Relaxed structures: MnFe6Ge6

The amount of Ga in MnFe6Ge6 was varied, by putting it in place of one Ge atom (site 1 of 3) in cells of 39 and 13 atoms. In each cell the atoms and the lattice relaxed.

MnFe6Ge6 (P6/mmm), spin-polarized, relaxed in HSE06 (doubtful):
{"group": "P6/mmm", "cell": {"a": 5.065, "c": 8.32}, "sites": [["Fe", "6i", 0, 0.5, 0.2482], ["Ge", "2c", "1/3", "2/3", 0], ["Ge", "2d", "1/3", "2/3", 0.5], ["Ge", "2e", 0, 0, 0.3402], ["Mn", "1a", 0, 0, 0]]}

Ga substituting for Ge (site 1 of 3) in MnFe6Ge6 (P6/mmm), 5.56% Ga, spin-polarized, relaxed in PBEsol:
{"group": "P-62m", "cell": {"a": 8.535, "c": 7.906}, "sites": [["Fe", "6i", 0, 0.1668, 0.2514], ["Fe", "12l", 0.1663, 0.5003, 0.2484], ["Ga", "1a", 0, 0, 0], ["Ge", "1b", 0, 0, 0.5], ["Ge", "2c", "1/3", "2/3", 0], ["Ge", "2d", "1/3", "2/3", 0.5], ["Ge", "3f", 0, 0.328, 0], ["Ge", "3g", 0, 0.3347, 0.5], ["Ge", "6i", 0, 0.667, 0.3337], ["Mn", "3f", 0, 0.6629, 0]]}

Ga substituting for Ge (site 1 of 3) in MnFe6Ge6 (P6/mmm), 5.56% Ga, spin-polarized, relaxed in r2SCAN (doubtful):
{"group": "P-62m", "cell": {"a": 8.667, "c": 8.123}, "sites": [["Fe", "6i", 0, 0.1669, 0.2506], ["Fe", "12l", 0.1664, 0.5002, 0.2479], ["Ga", "1a", 0, 0, 0], ["Ge", "1b", 0, 0, 0.5], ["Ge", "2c", "1/3", "2/3", 0], ["Ge", "2d", "1/3", "2/3", 0.5], ["Ge", "3f", 0, 0.3267, 0], ["Ge", "3g", 0, 0.3343, 0.5], ["Ge", "6i", 0, 0.6671, 0.3381], ["Mn", "3f", 0, 0.6629, 0]]}

Ga substituting for Ge (site 1 of 3) in MnFe6Ge6 (P6/mmm), 16.7% Ga, spin-polarized, relaxed in PBEsol:
{"group": "P-6m2", "cell": {"a": 4.922, "c": 7.943}, "sites": [["Fe", "6n", 0.5002, 0.0004, 0.2505], ["Ga", "1c", "1/3", "2/3", 0], ["Ge", "1d", "1/3", "2/3", 0.5], ["Ge", "1e", "2/3", "1/3", 0], ["Ge", "1f", "2/3", "1/3", 0.5], ["Ge", "2g", 0, 0, 0.333], ["Mn", "1a", 0, 0, 0]]}

Ga substituting for Ge (site 1 of 3) in MnFe6Ge6 (P6/mmm), 16.7% Ga, spin-polarized, relaxed in r2SCAN (doubtful):
{"group": "P-6m2", "cell": {"a": 4.998, "c": 8.133}, "sites": [["Fe", "6n", 0.5003, 0.0007, 0.2496], ["Ga", "1c", "1/3", "2/3", 0], ["Ge", "1d", "1/3", "2/3", 0.5], ["Ge", "1e", "2/3", "1/3", 0], ["Ge", "1f", "2/3", "1/3", 0.5], ["Ge", "2g", 0, 0, 0.3377], ["Mn", "1a", 0, 0, 0]]}

Ga substituting for Ge (site 1 of 3) in MnFe6Ge6 (P6/mmm), 16.7% Ga, spin-polarized, relaxed in HSE06 (doubtful):
{"group": "P-6m2", "cell": {"a": 5.057, "c": 8.351}, "sites": [["Fe", "6n", 0.5003, 0.0007, 0.2493], ["Ga", "1c", "1/3", "2/3", 0], ["Ge", "1d", "1/3", "2/3", 0.5], ["Ge", "1e", "2/3", "1/3", 0], ["Ge", "1f", "2/3", "1/3", 0.5], ["Ge", "2g", 0, 0, 0.3374], ["Mn", "1a", 0, 0, 0]]}
